Relaxed structures from a DFT study of a regular Al-O bond near the interface of amorphous Al2O3 on amorphous In3GaZn2O8

They can include metastable forms and reference structures, such as a clean host or a free molecule. Learned potentials proposed many of the starting structures, and made any amorphous part.

A reaction's end (Al52FGa10HIn30O158Zn20), relaxed in r2SCAN:
272
Lattice="11 0 0 0 11 0 0 0 26.1985" pbc="T T T"
O 0.406 10.178 0.165
O 7.497 9.561 0.315
In 8.195 3.574 0.392
In 2.521 3.76 0.574
O 5.46 7.199 0.625
Zn 3.586 0.404 0.794
Zn 6.95 0.322 0.859
O 9.359 5.138 0.959
Ga 5.714 5.319 0.992
O 5.982 3.228 1.123
In 3.435 7.482 1.1
In 9.381 9.147 1.055
O 1.329 7.834 1.157
O 3.842 5.22 1.402
In 0.15 6.103 1.43
Zn 10.979 2.567 1.589
O 9.12 2.266 1.7
O 3.274 9.729 1.724
O 3.296 2.096 1.918
Zn 1.332 9.8 1.935
O 1.047 4.04 2.273
O 9.46 7.515 2.389
O 5.83 0.176 2.458
O 0.836 0.883 2.517
Zn 8.497 5.751 2.624
O 8.85 10.552 2.564
O 6.573 5.668 2.684
In 5.33 2.195 2.788
O 3.922 7.286 3.165
Zn 4.06 5.203 3.384
Ga 10.328 0.162 3.462
Ga 2.314 1.594 3.451
Zn 8.852 2.774 3.531
O 0.577 6.569 3.62
O 0.244 9.506 3.622
In 4.273 9.494 3.559
O 7.151 2.013 3.947
O 9.438 4.552 3.986
Ga 10.186 7.785 4.111
In 7.253 10.727 4.142
O 4.7 3.579 4.213
O 6.151 8.939 4.16
O 3.474 0.384 4.279
In 0.639 4.478 4.31
Zn 2.315 7.164 4.31
In 6.412 6.898 4.52
O 10.03 1.541 4.596
O 2.64 5.327 4.835
O 1.758 2.618 4.88
O 8.534 7.172 5.005
O 2.954 8.752 5.234
Zn 1.186 9.54 5.355
In 6.304 2.901 5.637
O 8.81 10.19 5.582
O 6.845 5.019 5.659
O 10.842 8.148 5.896
Zn 4.277 0.514 6.033
O 6.305 0.498 5.967
In 8.946 5.039 6.034
In 3.147 3.91 6.176
O 0.088 4.874 6.3
O 5.187 6.979 6.262
In 9.158 1.07 6.459
Zn 1.179 1.612 6.504
O 4.503 2.386 6.606
O 8.132 2.977 6.74
In 8.856 8.436 6.837
O 1.206 10.681 6.864
Zn 0.379 6.603 7.045
In 3.893 8.277 7.127
Zn 5.868 5.514 7.302
O 10.622 1.968 7.526
O 9.354 6.464 7.646
O 4.283 10.325 7.62
O 2.118 2.868 7.721
O 1.784 7.774 7.869
O 7.167 8.767 8.023
In 6.416 10.778 7.986
O 4.18 4.738 8.062
Ga 0.936 9.487 8.205
O 8.347 0.568 8.362
In 3.988 2.564 8.692
In 7.781 2.782 8.841
O 10.179 9.185 8.802
O 5.941 1.728 8.899
O 6.834 4.836 8.899
In 0.382 3.038 9.083
Zn 8.641 5.613 9.233
O 4.362 8.051 9.255
O 9.448 3.864 9.692
Zn 2.293 7.5 9.807
O 1.803 9.674 9.838
In 3.933 10.134 9.865
O 3.234 1.111 10.014
In 4.846 5.201 10.037
In 6.565 8.196 9.951
In 9.28 0.06 10.13
O 6.049 10.244 10.208
Ga 10.169 8.053 10.335
O 10.829 1.374 10.4
O 1.84 3.73 10.383
O 8.513 7.203 10.412
O 0.543 6.906 10.62
Zn 1.464 0.444 10.668
O 4.643 3.251 10.714
Zn 5.967 1.625 10.908
O 7.961 1.656 10.856
O 3.211 6.294 11.051
O 6.026 6.49 11.155
Ga 3.006 2.718 11.543
O 9.862 9.514 11.517
In 9.27 2.918 11.818
In 1.44 5.291 11.836
O 3.719 9.529 12.005
Zn 7.892 6.342 12.122
O 2.096 1.269 12.329
In 4.483 7.476 12.279
O 10.857 3.99 12.425
O 7.967 4.489 12.585
O 6.248 8.58 12.64
O 5.307 1.23 12.681
O 2.889 4.04 12.842
Zn 5.514 10.349 12.758
O 10.015 1.387 13.304
Ga 9.917 8.943 13.286
O 8.695 7.541 13.485
Ga 0.834 1.42 13.61
In 2.45 9.454 13.642
O 0.619 8.356 13.73
O 0.927 5.63 14.033
O 3.403 7.518 13.998
Ga 5.878 2.033 14.207
O 5.679 3.88 14.241
Al 10.963 4.193 14.152
Al 7.534 4.181 14.267
Zn 3.847 4.474 14.336
O 7.687 2.384 14.485
In 7.119 8.487 14.551
O 1.297 10.923 14.585
O 6.318 10.422 14.672
O 0.916 2.848 14.764
O 9.402 9.899 14.812
Al 0.747 7.066 14.943
O 9.443 4.468 15.021
In 9.144 1.057 15.208
O 7.271 5.672 15.34
O 3.046 9.359 15.733
O 10.201 7.227 15.849
Al 3.627 7.609 15.84
O 5.231 1.545 15.936
O 4.03 5.732 15.883
Al 8.962 5.944 15.937
O 5.604 7.652 15.926
O 1.911 6.866 16.227
Al 6.132 0.036 16.287
O 2.981 3.487 16.308
Al 9.752 8.93 16.293
Al 1.79 10.489 16.271
Al 5.753 5.811 16.364
Al 1.216 2.607 16.527
O 8.066 8.433 16.604
O 10.374 2.03 16.723
Al 2.356 5.162 16.68
O 7.822 0.36 16.786
O 2.034 1.094 16.906
Al 4.514 2.835 16.968
O 0.261 9.692 16.962
O 0.616 4.293 17.053
O 5.715 4.149 17.222
Al 9.778 3.576 17.397
O 5.489 9.825 17.416
O 8.873 5.15 17.521
Al 6.525 8.237 17.462
O 8.038 2.872 17.806
O 6.594 6.382 17.947
O 3.842 7.719 17.86
Al 7.253 4.433 18.1
Al 7.93 1.224 18.317
O 2.578 10.217 18.266
O 2.528 5.281 18.436
Al 4.071 9.364 18.351
O 4.172 1.999 18.469
Al 2.509 1.096 18.737
Al 0.81 9.607 18.705
O 1.405 2.559 18.807
Al 2.669 6.942 18.922
O 6.461 0.632 19.133
Al 1.093 4.359 19.092
O 10.162 3.49 19.214
O 1.293 7.977 19.173
O 6.828 8.534 19.222
O 10.141 9.098 19.339
O 9.295 0.875 19.396
Al 10.861 1.849 19.548
O 0.03 5.738 19.5
O 0.766 0.212 19.576
Al 7.194 6.782 19.656
O 7.465 4.72 19.864
Al 10.636 7.429 19.944
Al 5.025 1.525 19.98
Al 9.414 5.039 19.993
O 8.899 6.799 19.995
Al 6.394 10.071 20.115
O 4.584 9.305 20.165
Al 9.454 10.357 20.315
O 3.336 0.834 20.425
O 3.4 6.777 20.521
O 1.823 4.3 20.88
O 5.916 6.392 20.854
O 5.862 2.772 20.98
O 7.907 10.142 21.06
O 0.408 1.926 21.284
Al 6.067 4.596 21.315
Al 4.764 7.728 21.26
O 5.558 0.259 21.363
Al 0.923 0.209 21.494
O 2.021 9.809 21.528
Al 3.757 10.421 21.529
Al 2.905 5.494 21.613
O 9.743 4.708 21.722
O 0.082 7.429 21.673
O 10.357 10.461 21.8
Al 1.361 3.107 22.1
O 4.329 4.591 22.164
O 6.294 8.53 22.18
Al 6.449 1.592 22.33
H 6.792 7.687 22.308
Al 1.656 8.182 22.407
O 8.162 2.123 22.621
Al 0.115 5.778 22.598
O 3.669 8.365 22.555
Al 7.601 9.656 22.724
Al 8.662 3.867 22.822
O 7.048 4.596 22.826
O 1.917 6.362 22.774
O 2.777 2.435 22.963
F 7.993 6.796 22.965
O 0.679 4.098 23.32
O 3.945 10.924 23.329
O 1.02 0.457 23.431
Al 4.147 3.428 23.49
Al 10.467 10.081 23.52
O 6.918 0.072 23.556
O 8.98 9.027 23.609
O 5.538 2.343 23.68
Al 2.641 0.925 23.889
O 5.172 6.533 23.942
O 0.758 8.862 23.855
O 10.164 5.91 24.107
Al 6.74 5.858 24.164
Al 4.175 7.907 24.202
Al 8.594 1.609 24.305
Al 9.193 7.371 24.433
Al 5.358 10.811 24.42
O 9.26 3.405 24.486
O 9.852 0.432 24.617
Al 10.927 4.235 24.915
O 5.364 9.112 24.868
O 4.007 3.457 25.263
O 7.629 7.083 25.25
O 2.805 8.028 25.303
Al 0.516 0.791 25.416
O 6.581 4.652 25.531
O 2.333 0.85 25.58
O 7.434 1.821 25.629
Al 5.658 2.621 25.571
Al 1.007 8.471 25.613
O 0.374 2.55 25.835
O 10.249 7.895 25.804
O 5.156 0.808 25.866
Al 6.518 8.247 25.933
O 1.087 5.104 25.976

A reaction's end (Al52FGa10HIn30O158Zn20), relaxed in r2SCAN:
272
Lattice="11 0 0 0 11 0 0 0 26.1985" pbc="T T T"
O 0.41 10.119 0.204
In 8.278 3.573 0.269
O 7.487 9.556 0.318
In 2.56 3.757 0.626
O 5.46 7.174 0.645
Zn 3.596 0.364 0.79
Zn 6.947 0.313 0.892
O 9.287 5.173 1.033
Ga 5.737 5.29 0.983
O 5.971 3.211 1.103
In 3.432 7.457 1.118
In 9.354 9.112 1.092
O 1.304 7.752 1.157
O 3.851 5.211 1.409
In 0.11 6.039 1.463
Zn 10.993 2.464 1.62
O 9.118 2.282 1.661
O 3.26 9.693 1.738
O 3.288 2.062 1.919
Zn 1.327 9.756 1.967
O 1.031 4.009 2.242
O 9.426 7.506 2.433
O 5.81 0.161 2.467
O 0.835 0.839 2.55
O 8.842 10.554 2.568
O 6.516 5.644 2.725
Zn 8.444 5.728 2.683
In 5.339 2.19 2.777
O 3.912 7.272 3.178
Zn 4.131 5.212 3.405
Ga 10.315 0.121 3.507
Ga 2.323 1.558 3.465
Zn 8.843 2.766 3.494
O 0.565 6.532 3.631
O 0.238 9.471 3.634
In 4.266 9.467 3.576
O 7.152 1.998 3.941
O 9.439 4.526 4.011
Ga 10.18 7.753 4.135
O 4.705 3.554 4.211
O 6.15 8.93 4.173
In 7.248 10.72 4.154
O 3.47 0.351 4.296
In 0.64 4.444 4.316
Zn 2.306 7.131 4.322
O 10.018 1.541 4.586
In 6.418 6.897 4.558
O 2.648 5.295 4.817
O 1.758 2.599 4.877
O 8.532 7.152 5.036
O 2.947 8.723 5.242
Zn 1.187 9.515 5.37
In 6.307 2.89 5.634
O 8.834 10.182 5.569
O 6.847 5.007 5.672
O 10.846 8.124 5.906
Zn 4.283 0.509 6.043
O 6.314 0.493 5.972
In 8.954 5.013 6.059
In 3.145 3.906 6.187
O 0.104 4.86 6.308
O 5.172 6.957 6.273
In 9.162 1.067 6.46
Zn 1.183 1.601 6.513
O 4.505 2.381 6.606
O 8.129 2.966 6.744
In 8.871 8.43 6.857
O 1.194 10.672 6.865
Zn 0.384 6.585 7.068
In 3.892 8.267 7.138
Zn 5.868 5.497 7.314
O 10.621 1.983 7.515
O 4.287 10.315 7.618
O 2.121 2.854 7.723
O 9.365 6.446 7.66
O 1.787 7.768 7.874
O 7.166 8.755 8.015
In 6.421 10.769 7.992
O 4.177 4.73 8.067
Ga 0.938 9.48 8.213
O 8.355 0.555 8.36
In 3.99 2.558 8.697
In 7.782 2.775 8.845
O 10.179 9.172 8.794
O 5.944 1.722 8.896
O 6.835 4.826 8.906
In 0.385 3.033 9.089
Zn 8.641 5.603 9.249
O 4.368 8.05 9.257
O 9.449 3.854 9.692
Zn 2.295 7.504 9.815
O 1.806 9.665 9.843
In 3.941 10.127 9.87
O 3.241 1.098 10.006
In 4.843 5.197 10.045
In 6.569 8.192 9.952
In 9.279 0.059 10.137
O 6.06 10.241 10.198
Ga 10.169 8.049 10.336
O 10.839 1.361 10.385
O 1.853 3.733 10.375
O 8.513 7.203 10.41
O 0.543 6.903 10.611
Zn 1.475 0.443 10.668
O 4.644 3.245 10.714
Zn 5.966 1.614 10.905
O 7.961 1.651 10.854
O 3.216 6.298 11.05
O 6.027 6.489 11.153
O 9.863 9.514 11.511
Ga 3.01 2.731 11.552
In 9.256 2.921 11.826
In 1.443 5.297 11.83
O 3.727 9.529 12.003
Zn 7.891 6.354 12.127
O 2.096 1.285 12.323
In 4.492 7.475 12.284
O 10.863 3.984 12.399
O 7.953 4.494 12.561
O 6.257 8.579 12.638
O 5.302 1.231 12.672
O 2.898 4.058 12.842
Zn 5.519 10.348 12.771
O 10.012 1.39 13.3
Ga 9.917 8.953 13.286
O 8.699 7.549 13.48
Ga 0.831 1.43 13.605
In 2.452 9.457 13.636
O 0.62 8.367 13.722
O 0.913 5.648 14.003
O 3.408 7.513 13.995
Al 10.955 4.208 14.124
Ga 5.879 2.049 14.188
O 5.679 3.894 14.224
Al 7.536 4.198 14.253
Zn 3.852 4.501 14.339
O 7.689 2.397 14.466
In 7.124 8.488 14.558
O 1.308 10.938 14.574
O 0.911 2.871 14.745
O 6.338 10.433 14.655
O 9.4 9.907 14.809
Al 0.747 7.073 14.934
O 9.43 4.493 14.964
In 9.133 1.064 15.208
O 7.271 5.688 15.328
O 3.053 9.37 15.709
O 10.201 7.231 15.844
Al 3.637 7.622 15.841
O 5.228 1.555 15.909
O 4.043 5.746 15.894
Al 8.966 5.941 15.921
O 5.615 7.661 15.926
O 1.916 6.868 16.21
Al 6.131 0.046 16.27
O 2.983 3.507 16.297
Al 9.755 8.937 16.291
Al 1.807 10.507 16.264
Al 5.767 5.829 16.374
Al 1.207 2.632 16.503
O 8.07 8.45 16.609
O 10.369 2.051 16.71
Al 2.372 5.18 16.689
O 7.812 0.382 16.784
O 2.022 1.125 16.888
Al 4.523 2.848 16.944
O 0.269 9.703 16.933
O 0.622 4.301 17.073
O 5.726 4.157 17.214
Al 9.756 3.556 17.439
O 5.487 9.832 17.379
O 8.871 5.13 17.494
Al 6.529 8.259 17.475
O 3.852 7.743 17.846
O 8.023 2.86 17.856
O 6.611 6.386 17.957
Al 7.256 4.443 18.11
O 2.578 10.237 18.211
Al 7.898 1.198 18.347
Al 4.083 9.396 18.341
O 4.185 1.996 18.434
O 2.532 5.3 18.447
Al 2.514 1.113 18.71
Al 0.82 9.608 18.668
O 1.413 2.571 18.826
Al 2.705 6.963 18.932
Al 1.085 4.37 19.069
O 1.305 7.978 19.132
O 6.454 0.574 19.174
O 10.162 3.488 19.241
O 6.812 8.538 19.233
O 10.145 9.095 19.292
O 9.311 0.873 19.377
Al 10.869 1.844 19.543
O 0.015 5.73 19.509
O 0.782 0.207 19.552
Al 7.198 6.811 19.686
Al 5.045 1.515 19.939
O 7.499 4.732 19.872
Al 10.652 7.438 19.909
Al 9.402 5.045 20.033
O 8.91 6.816 20.025
O 4.515 9.366 20.131
Al 6.36 9.976 20.296
Al 9.46 10.348 20.282
O 3.333 0.87 20.403
O 3.432 6.794 20.528
O 5.877 2.821 20.908
O 1.797 4.333 20.899
O 5.922 6.378 20.863
O 7.953 10.198 21.086
O 0.422 1.903 21.281
Al 6.088 4.622 21.299
Al 4.818 7.746 21.32
O 5.546 0.359 21.402
Al 0.947 0.189 21.454
O 2.061 9.821 21.541
Al 3.779 10.461 21.495
Al 2.95 5.496 21.6
O 0.176 7.418 21.612
O 10.405 10.412 21.747
O 9.745 4.705 21.775
O 6.14 8.789 21.941
Al 1.399 3.075 22.072
Al 6.421 1.707 22.249
O 4.336 4.558 22.164
Al 1.711 8.162 22.406
Al 0.208 5.731 22.457
O 3.621 8.289 22.593
Al 7.542 9.496 22.648
O 8.146 2.071 22.712
O 7.048 4.542 22.815
O 1.947 6.306 22.785
Al 8.67 3.813 22.887
O 2.785 2.395 22.969
F 8.143 6.653 23.062
O 0.688 4.041 23.308
O 3.95 10.886 23.317
O 0.998 0.437 23.447
Al 10.471 10.011 23.448
Al 4.144 3.408 23.495
O 8.973 8.982 23.523
O 6.994 10.946 23.646
O 5.537 2.317 23.673
Al 2.641 0.871 23.881
O 5.192 6.516 23.931
O 0.776 8.84 23.861
O 10.423 6.203 24.021
Al 6.767 5.852 24.131
Al 8.304 1.103 24.24
Al 4.161 7.857 24.216
Al 9.149 7.434 24.419
Al 5.35 10.76 24.404
O 9.314 3.687 24.542
O 9.814 0.294 24.598
H 0.108 6.171 24.714
Al 0.052 3.851 24.92
O 5.338 9.074 24.88
O 3.995 3.426 25.268
O 7.619 7.096 25.262
O 2.791 7.973 25.328
Al 0.515 0.642 25.37
O 6.591 4.644 25.516
O 2.341 0.736 25.568
O 7.444 1.785 25.616
Al 5.663 2.593 25.573
Al 1.001 8.469 25.634
O 5.162 0.776 25.849
O 0.361 2.36 25.846
O 10.218 7.898 25.807
O 0.989 4.992 25.921
Al 6.498 8.236 25.951

A reaction's end (Al52FGa10HIn30O158Zn20), relaxed in HSE06:
272
Lattice="11 0 0 0 11 0 0 0 26.1985" pbc="T T T"
O 0.42 10.177 0.149
O 7.489 9.55 0.316
In 8.204 3.574 0.383
In 2.546 3.766 0.582
O 5.448 7.21 0.606
Zn 6.934 0.309 0.847
Zn 3.587 0.406 0.788
O 9.365 5.13 0.964
Ga 5.723 5.34 0.987
O 6.001 3.228 1.113
In 3.433 7.493 1.087
O 1.326 7.812 1.133
In 9.357 9.123 1.057
O 3.858 5.22 1.396
In 0.158 6.082 1.421
Zn 10.994 2.551 1.567
O 9.129 2.283 1.694
O 3.271 9.728 1.729
O 3.303 2.093 1.923
Zn 1.326 9.795 1.92
O 1.055 4.032 2.27
O 9.474 7.506 2.38
O 5.838 0.191 2.46
O 0.84 0.878 2.525
Zn 8.504 5.743 2.63
O 8.857 10.528 2.567
O 6.574 5.701 2.679
In 5.353 2.199 2.769
O 3.901 7.287 3.143
Zn 4.061 5.186 3.38
Ga 10.331 0.148 3.454
Ga 2.324 1.583 3.454
Zn 8.861 2.747 3.533
O 0.579 6.552 3.606
O 0.25 9.499 3.618
In 4.249 9.477 3.564
O 7.151 2.003 3.955
O 9.439 4.534 3.988
Ga 10.198 7.776 4.094
In 7.243 10.725 4.145
O 4.722 3.56 4.191
O 6.13 8.946 4.15
O 3.456 0.356 4.29
In 0.641 4.47 4.298
Zn 2.32 7.135 4.306
In 6.423 6.912 4.524
O 10.023 1.508 4.601
O 2.65 5.297 4.839
O 1.759 2.611 4.879
O 8.532 7.177 4.982
O 2.942 8.727 5.236
Zn 1.183 9.531 5.365
In 6.302 2.908 5.621
O 8.784 10.197 5.596
O 6.851 5.021 5.654
O 10.825 8.143 5.88
Zn 4.299 0.519 6.028
O 6.314 0.501 5.976
In 8.947 5.025 6.02
In 3.121 3.893 6.195
O 5.191 6.984 6.25
O 0.083 4.887 6.269
In 9.145 1.07 6.466
Zn 1.16 1.609 6.509
O 4.51 2.401 6.602
O 8.108 2.969 6.742
In 8.85 8.426 6.806
O 1.172 10.676 6.872
Zn 0.357 6.607 7.04
In 3.892 8.273 7.113
Zn 5.857 5.503 7.288
O 10.597 2.021 7.496
O 9.331 6.45 7.622
O 4.304 10.308 7.607
O 2.121 2.846 7.738
O 1.772 7.774 7.86
O 7.176 8.769 7.986
In 6.428 10.776 7.985
O 4.173 4.726 8.062
Ga 0.928 9.482 8.214
O 8.349 0.573 8.379
In 3.998 2.545 8.688
In 7.776 2.782 8.836
O 10.181 9.179 8.813
O 5.948 1.724 8.92
O 6.819 4.833 8.898
In 0.365 3.011 9.093
Zn 8.63 5.605 9.223
O 4.362 8.035 9.217
O 9.433 3.849 9.697
Zn 2.262 7.51 9.803
O 1.826 9.659 9.829
In 3.95 10.112 9.847
In 6.548 8.161 9.874
O 3.269 1.082 9.992
In 4.815 5.212 10.024
In 9.277 0.074 10.148
O 6.054 10.186 10.187
Ga 10.14 8.062 10.341
O 10.863 1.325 10.352
O 1.795 3.757 10.383
O 8.492 7.199 10.403
O 0.515 6.92 10.636
Zn 1.512 0.441 10.664
O 4.605 3.268 10.704
Zn 5.958 1.655 10.923
O 7.97 1.671 10.87
O 3.191 6.31 11.04
O 5.991 6.514 11.123
Ga 2.969 2.785 11.543
O 9.829 9.518 11.526
In 9.231 2.955 11.844
In 1.404 5.317 11.835
O 3.702 9.528 12.016
Zn 7.849 6.385 12.134
O 2.094 1.327 12.313
In 4.457 7.48 12.271
O 10.844 3.983 12.428
O 7.949 4.522 12.607
O 5.353 1.216 12.694
O 6.201 8.542 12.713
O 2.879 4.103 12.835
Zn 5.506 10.329 12.777
O 10.027 1.415 13.322
Ga 9.903 8.957 13.3
O 8.671 7.574 13.501
Ga 0.847 1.44 13.612
In 2.45 9.43 13.662
O 0.606 8.375 13.753
O 0.878 5.656 14.004
O 3.401 7.511 14.005
Ga 5.896 2.019 14.225
Al 10.955 4.198 14.152
O 5.676 3.863 14.258
Al 7.524 4.186 14.284
Zn 3.849 4.463 14.348
O 7.698 2.392 14.488
In 7.099 8.49 14.583
O 1.343 10.942 14.574
O 6.328 10.43 14.696
O 0.93 2.869 14.768
O 9.418 9.925 14.825
Al 0.732 7.069 14.948
O 9.441 4.473 15.027
In 9.149 1.072 15.213
O 7.27 5.665 15.364
O 3.035 9.345 15.745
Al 3.619 7.597 15.847
O 4.034 5.729 15.9
Al 8.963 5.939 15.946
O 10.189 7.233 15.857
O 5.603 7.646 15.949
O 5.245 1.546 15.953
O 1.905 6.842 16.218
Al 6.147 0.039 16.309
O 2.992 3.487 16.316
Al 9.751 8.94 16.293
Al 1.792 10.492 16.271
Al 5.753 5.811 16.387
Al 1.216 2.611 16.532
O 8.062 8.454 16.609
O 10.376 2.043 16.715
Al 2.365 5.156 16.698
O 7.833 0.38 16.794
O 2.028 1.096 16.913
Al 4.524 2.835 16.98
O 0.264 9.694 16.962
O 0.627 4.29 17.068
O 5.722 4.15 17.241
Al 9.788 3.578 17.412
O 5.495 9.823 17.429
O 8.886 5.15 17.529
Al 6.528 8.234 17.475
O 8.05 2.881 17.823
O 3.832 7.718 17.864
O 6.607 6.38 17.957
Al 7.265 4.44 18.108
Al 7.94 1.233 18.326
Al 4.069 9.362 18.349
O 2.58 10.222 18.266
O 2.529 5.282 18.449
O 4.176 1.997 18.475
Al 2.514 1.096 18.74
Al 0.813 9.609 18.704
O 1.41 2.557 18.816
Al 2.666 6.942 18.932
O 6.469 0.636 19.132
Al 1.093 4.358 19.098
O 10.177 3.492 19.225
O 1.294 7.979 19.174
O 6.825 8.524 19.231
O 10.149 9.099 19.341
O 9.307 0.881 19.396
O 0.035 5.739 19.506
O 0.769 0.209 19.583
Al 10.873 1.85 19.557
Al 7.2 6.775 19.666
O 7.472 4.727 19.871
Al 10.641 7.431 19.946
Al 5.03 1.521 19.983
Al 9.422 5.045 19.997
O 8.906 6.8 19.993
Al 6.396 10.071 20.109
O 4.586 9.306 20.162
Al 9.467 10.362 20.311
O 3.344 0.829 20.423
O 3.406 6.777 20.524
O 1.831 4.303 20.883
O 5.917 6.388 20.857
O 5.862 2.774 20.983
O 7.915 10.147 21.046
O 0.423 1.923 21.288
Al 6.066 4.597 21.325
Al 4.771 7.73 21.256
O 5.565 0.26 21.356
Al 0.928 0.206 21.499
O 2.025 9.809 21.531
Al 3.76 10.416 21.524
Al 2.909 5.496 21.617
O 9.743 4.713 21.725
O 0.09 7.426 21.671
O 10.36 10.464 21.8
Al 1.369 3.111 22.098
O 4.331 4.592 22.173
O 6.304 8.533 22.166
Al 6.455 1.596 22.328
H 6.796 7.692 22.307
Al 1.657 8.182 22.404
O 3.676 8.371 22.547
O 8.162 2.135 22.622
Al 0.119 5.782 22.599
Al 7.604 9.664 22.707
Al 8.663 3.878 22.825
O 7.047 4.599 22.834
O 1.922 6.367 22.772
O 2.78 2.442 22.966
F 7.988 6.796 22.97
O 0.683 4.103 23.312
O 3.95 10.932 23.317
O 1.029 0.457 23.43
O 6.923 0.077 23.54
Al 4.154 3.424 23.494
Al 10.46 10.071 23.516
O 8.974 9.025 23.593
O 5.539 2.336 23.679
O 0.755 8.861 23.847
Al 2.648 0.928 23.881
O 5.178 6.551 23.943
O 10.171 5.915 24.107
Al 6.739 5.867 24.167
Al 4.176 7.921 24.196
Al 8.605 1.617 24.298
Al 9.193 7.374 24.425
Al 5.364 10.826 24.402
O 9.266 3.411 24.481
O 9.854 0.43 24.598
Al 10.939 4.215 24.909
O 5.367 9.128 24.851
O 7.631 7.09 25.247
O 4.019 3.452 25.265
O 2.809 8.041 25.297
Al 0.526 0.779 25.389
O 6.59 4.669 25.54
O 2.342 0.851 25.567
O 7.443 1.829 25.615
Al 5.669 2.619 25.569
Al 1.001 8.48 25.606
O 0.366 2.53 25.814
O 10.237 7.921 25.791
O 5.167 0.806 25.86
Al 6.509 8.25 25.912
O 1.093 5.07 25.98
